Relaxed structures: P-3m1 CaMg2N2(0001) on R-3m CdCN2(01-12)

7 cells of CaMg2N2(0001) on 4 of CdCN2(01-12), with [11-20] along [2-1-10]; the film is strained by +3.8% and −4.6% in the plane and +0.5% along its normal. The learned potential PET-MAD placed the film on the substrate, for up to three pairs of terminations. DFT then relaxed up to 6 Å on each side of the interface, with the rest of the substrate held and the rest of the film rigid, and the same atoms of each slab alone.

The interface (28 C, 21 Ca, 28 Cd, 42 Mg and 98 N atoms), relaxed in r2SCAN+rVV10:
217
Lattice="3.5329 0 0 0 21.0903 0 0 0 50.4" pbc="T T F"
N 1.77 1.879 7.044
N 1.77 7.151 7.044
N 1.77 12.424 7.044
N 1.77 17.696 7.044
C 1.769 0.704 7.356
Cd 0.003 3.27 7.443
C 1.769 5.977 7.356
Cd 0.003 8.543 7.443
C 1.769 11.249 7.356
Cd 0.003 13.815 7.443
C 1.769 16.522 7.356
Cd 0.003 19.088 7.443
N 1.769 4.783 7.693
N 1.769 10.055 7.693
N 1.769 15.328 7.693
N 1.769 20.601 7.693
N 3.532 3.132 9.795
N 3.532 8.405 9.795
N 3.532 13.677 9.795
N 3.532 18.95 9.795
Cd 1.765 4.621 10.132
Cd 1.765 9.894 10.132
Cd 1.765 15.167 10.132
Cd 1.765 20.439 10.132
C 0 1.978 10.203
C 0 7.251 10.203
C 0 12.524 10.203
C 0 17.796 10.203
N 0.001 0.822 10.61
N 0.001 6.095 10.61
N 0.001 11.367 10.61
N 0.001 16.64 10.61
N 1.766 4.309 12.493
N 1.766 9.581 12.493
N 1.766 14.854 12.493
N 1.766 20.126 12.493
Cd 0 0.538 12.969
C 1.766 3.175 12.969
Cd 0 5.811 12.969
C 1.766 8.447 12.969
Cd 0 11.083 12.969
C 1.766 13.72 12.969
Cd 0 16.356 12.969
C 1.766 18.992 12.969
N 1.766 2.04 13.444
N 1.766 7.313 13.444
N 1.766 12.585 13.444
N 1.766 17.858 13.444
N 0 0.22 15.314
N 0 5.492 15.314
N 0 10.765 15.314
N 0 16.037 15.314
Cd 1.766 1.722 15.79
C 0 4.358 15.79
Cd 1.766 6.994 15.79
C 0 9.631 15.79
Cd 1.766 12.267 15.79
C 0 14.903 15.79
Cd 1.766 17.54 15.79
C 0 20.176 15.79
N 0 3.224 16.266
N 0 8.496 16.266
N 0 13.769 16.266
N 0 19.042 16.266
N 1.766 1.403 18.135
N 1.766 6.676 18.135
N 1.766 11.948 18.135
N 1.766 17.221 18.135
C 1.766 0.269 18.611
Cd 0 2.905 18.611
C 1.766 5.542 18.611
Cd 0 8.178 18.611
C 1.766 10.814 18.611
Cd 0 13.451 18.611
C 1.766 16.087 18.611
Cd 0 18.723 18.611
N 1.766 4.407 19.087
N 1.766 9.68 19.087
N 1.766 14.953 19.087
N 1.766 20.225 19.087
N 0.146 13.2 20.895
N 3.456 2.566 21.04
N 3.454 7.838 20.981
N 0.014 18.445 20.97
Cd 1.669 9.364 21.341
C 0.012 12.054 21.295
Cd 1.955 14.769 21.359
C 0.126 17.309 21.44
C 3.497 1.428 21.521
Cd 1.649 4.077 21.499
C 3.415 6.703 21.46
Cd 1.774 19.916 21.493
N 3.419 10.902 21.709
N 0.229 16.182 21.904
N 0 0.297 21.998
N 3.376 5.581 21.952
N 2.175 14.245 23.566
N 1.635 9.305 23.703
N 1.773 19.453 23.899
N 1.532 3.904 23.968
Cd 3.321 10.755 23.968
C 1.771 13.184 24.011
C 1.567 8.135 24.082
C 1.651 2.701 24.238
C 1.958 18.276 24.222
Cd 3.25 5.457 24.391
Cd 0.362 15.587 24.399
Cd 3.532 21.01 24.445
N 1.77 1.519 24.518
N 1.483 6.989 24.471
N 1.398 12.15 24.565
N 2.132 17.125 24.599
Mg 1.775 1.052 26.609
Mg 1.357 6.981 26.605
Mg 0.91 12.877 26.568
Mg 2.204 16.214 26.611
Mg 0.338 18.973 26.732
Mg 3.401 3.822 26.791
N 0.482 15.053 26.834
Mg 2.854 9.95 26.853
N 0.045 21.027 26.961
N 3.183 5.872 27.095
N 1.149 8.942 27.42
N 1.678 2.919 27.532
N 2.764 11.961 27.456
N 2.154 18.069 27.559
Ca 2.673 13.942 28.826
Ca 1.585 4.93 28.9
Ca 3.07 7.944 28.928
Ca 1.051 10.994 28.948
Ca 0.458 17.058 28.938
Ca 2.097 20.011 28.92
Ca 3.523 1.94 28.951
N 3.506 3.916 30.547
N 1.494 6.912 30.535
N 0.997 12.975 30.505
N 2.515 15.959 30.541
N 0.465 19 30.542
N 1.997 0.886 30.561
N 3.016 9.934 30.578
Mg 1.769 2.917 31.098
Mg 3.295 5.918 31.111
Mg 1.277 8.94 31.103
Mg 2.793 11.962 31.088
Mg 0.786 14.964 31.087
Mg 2.264 17.982 31.093
Mg 0.265 20.99 31.127
Mg 2.022 0.902 32.801
Mg 0.003 3.915 32.801
Mg 1.517 6.928 32.801
Mg 3.031 9.941 32.801
Mg 1.013 12.954 32.801
Mg 2.527 15.967 32.801
Mg 0.508 18.98 32.801
N 1.798 2.915 33.364
N 3.312 5.928 33.364
N 1.293 8.94 33.364
N 2.807 11.953 33.364
N 0.788 14.966 33.364
N 2.302 17.979 33.364
N 0.284 20.992 33.364
Ca 0.146 1.909 34.99
Ca 1.66 4.921 34.99
Ca 3.174 7.934 34.99
Ca 1.155 10.947 34.99
Ca 2.67 13.96 34.99
Ca 0.651 16.973 34.99
Ca 2.165 19.986 34.99
N 2.031 0.899 36.616
N 0.012 3.912 36.616
N 1.526 6.925 36.616
N 3.04 9.937 36.616
N 1.022 12.95 36.616
N 2.536 15.963 36.616
N 0.517 18.976 36.616
Mg 1.806 2.912 37.179
Mg 3.32 5.925 37.179
Mg 1.301 8.938 37.179
Mg 2.815 11.95 37.179
Mg 0.797 14.963 37.179
Mg 2.311 17.976 37.179
Mg 0.292 20.989 37.179
Mg 2.055 0.899 38.871
Mg 0.036 3.911 38.871
Mg 1.55 6.924 38.871
Mg 3.064 9.937 38.871
Mg 1.045 12.95 38.871
Mg 2.559 15.963 38.871
Mg 0.54 18.976 38.871
N 1.832 2.912 39.413
N 3.346 5.925 39.413
N 1.327 8.938 39.413
N 2.841 11.95 39.413
N 0.823 14.963 39.413
N 2.337 17.976 39.413
N 0.318 20.989 39.413
Ca 0.263 1.879 41.058
Ca 1.777 4.892 41.058
Ca 3.291 7.905 41.058
Ca 1.272 10.918 41.058
Ca 2.786 13.931 41.058
Ca 0.768 16.944 41.058
Ca 2.282 19.957 41.058
N 2.196 0.854 42.67
N 0.177 3.867 42.67
N 1.691 6.88 42.67
N 3.205 9.893 42.67
N 1.186 12.906 42.67
N 2.7 15.918 42.67
N 0.681 18.931 42.67
Mg 1.996 2.861 43.265
Mg 3.51 5.874 43.265
Mg 1.491 8.887 43.265
Mg 3.005 11.9 43.265
Mg 0.986 14.913 43.265
Mg 2.501 17.926 43.265
Mg 0.482 20.939 43.265

The strained slab of P-3m1 CaMg2N2(0001) alone (21 Ca, 42 Mg and 42 N atoms), relaxed in r2SCAN+rVV10:
105
Lattice="3.5329 0 0 0 21.0903 0 0 0 30.24" pbc="T T F"
Mg 1.818 1.023 6.842
Mg 3.332 4.036 6.842
Mg 1.313 7.049 6.842
Mg 2.827 10.062 6.842
Mg 0.808 13.075 6.842
Mg 2.322 16.088 6.842
Mg 0.303 19.101 6.842
N 0.109 0.017 7.446
N 1.623 3.03 7.446
N 3.137 6.043 7.446
N 1.118 9.055 7.446
N 2.632 12.068 7.446
N 0.613 15.081 7.446
N 2.127 18.094 7.446
Ca 0.019 2.005 9.047
Ca 1.533 5.018 9.047
Ca 3.047 8.03 9.047
Ca 1.028 11.043 9.047
Ca 2.542 14.056 9.047
Ca 0.524 17.069 9.047
Ca 2.038 20.082 9.047
N 1.975 0.971 10.676
N 3.49 3.984 10.676
N 1.471 6.997 10.676
N 2.985 10.01 10.676
N 0.966 13.023 10.676
N 2.48 16.036 10.676
N 0.461 19.049 10.676
Mg 1.756 2.984 11.235
Mg 3.27 5.997 11.235
Mg 1.251 9.009 11.235
Mg 2.765 12.022 11.235
Mg 0.747 15.035 11.235
Mg 2.261 18.048 11.235
Mg 0.242 21.061 11.235
Mg 2.001 0.971 12.931
Mg 3.515 3.984 12.931
Mg 1.496 6.997 12.931
Mg 3.01 10.01 12.931
Mg 0.992 13.023 12.931
Mg 2.506 16.036 12.931
Mg 0.487 19.049 12.931
N 1.777 2.983 13.494
N 3.291 5.996 13.494
N 1.272 9.009 13.494
N 2.786 12.022 13.494
N 0.767 15.035 13.494
N 2.281 18.048 13.494
N 0.263 21.061 13.494
Ca 0.125 1.977 15.12
Ca 1.639 4.99 15.12
Ca 3.153 8.003 15.12
Ca 1.134 11.016 15.12
Ca 2.648 14.029 15.12
Ca 0.63 17.042 15.12
Ca 2.144 20.055 15.12
N 2.01 0.967 16.746
N 3.524 3.98 16.746
N 1.505 6.993 16.746
N 3.019 10.006 16.746
N 1 13.019 16.746
N 2.514 16.032 16.746
N 0.496 19.045 16.746
Mg 1.785 2.981 17.309
Mg 3.299 5.994 17.309
Mg 1.28 9.006 17.309
Mg 2.794 12.019 17.309
Mg 0.776 15.032 17.309
Mg 2.29 18.045 17.309
Mg 0.271 21.058 17.309
Mg 2.034 0.967 19.001
Mg 0.015 3.98 19.001
Mg 1.529 6.993 19.001
Mg 3.043 10.006 19.001
Mg 1.024 13.019 19.001
Mg 2.538 16.032 19.001
Mg 0.519 19.045 19.001
N 1.811 2.981 19.543
N 3.325 5.994 19.543
N 1.306 9.006 19.543
N 2.82 12.019 19.543
N 0.801 15.032 19.543
N 2.316 18.045 19.543
N 0.297 21.058 19.543
Ca 0.242 1.948 21.188
Ca 1.756 4.961 21.188
Ca 3.27 7.974 21.188
Ca 1.251 10.987 21.188
Ca 2.765 14 21.188
Ca 0.747 17.013 21.188
Ca 2.261 20.026 21.188
N 2.175 0.923 22.8
N 0.156 3.936 22.8
N 1.67 6.949 22.8
N 3.184 9.961 22.8
N 1.165 12.974 22.8
N 2.679 15.987 22.8
N 0.66 19 22.8
Mg 1.975 2.93 23.395
Mg 3.489 5.943 23.395
Mg 1.47 8.956 23.395
Mg 2.984 11.969 23.395
Mg 0.965 14.981 23.395
Mg 2.479 17.994 23.395
Mg 0.461 21.007 23.395
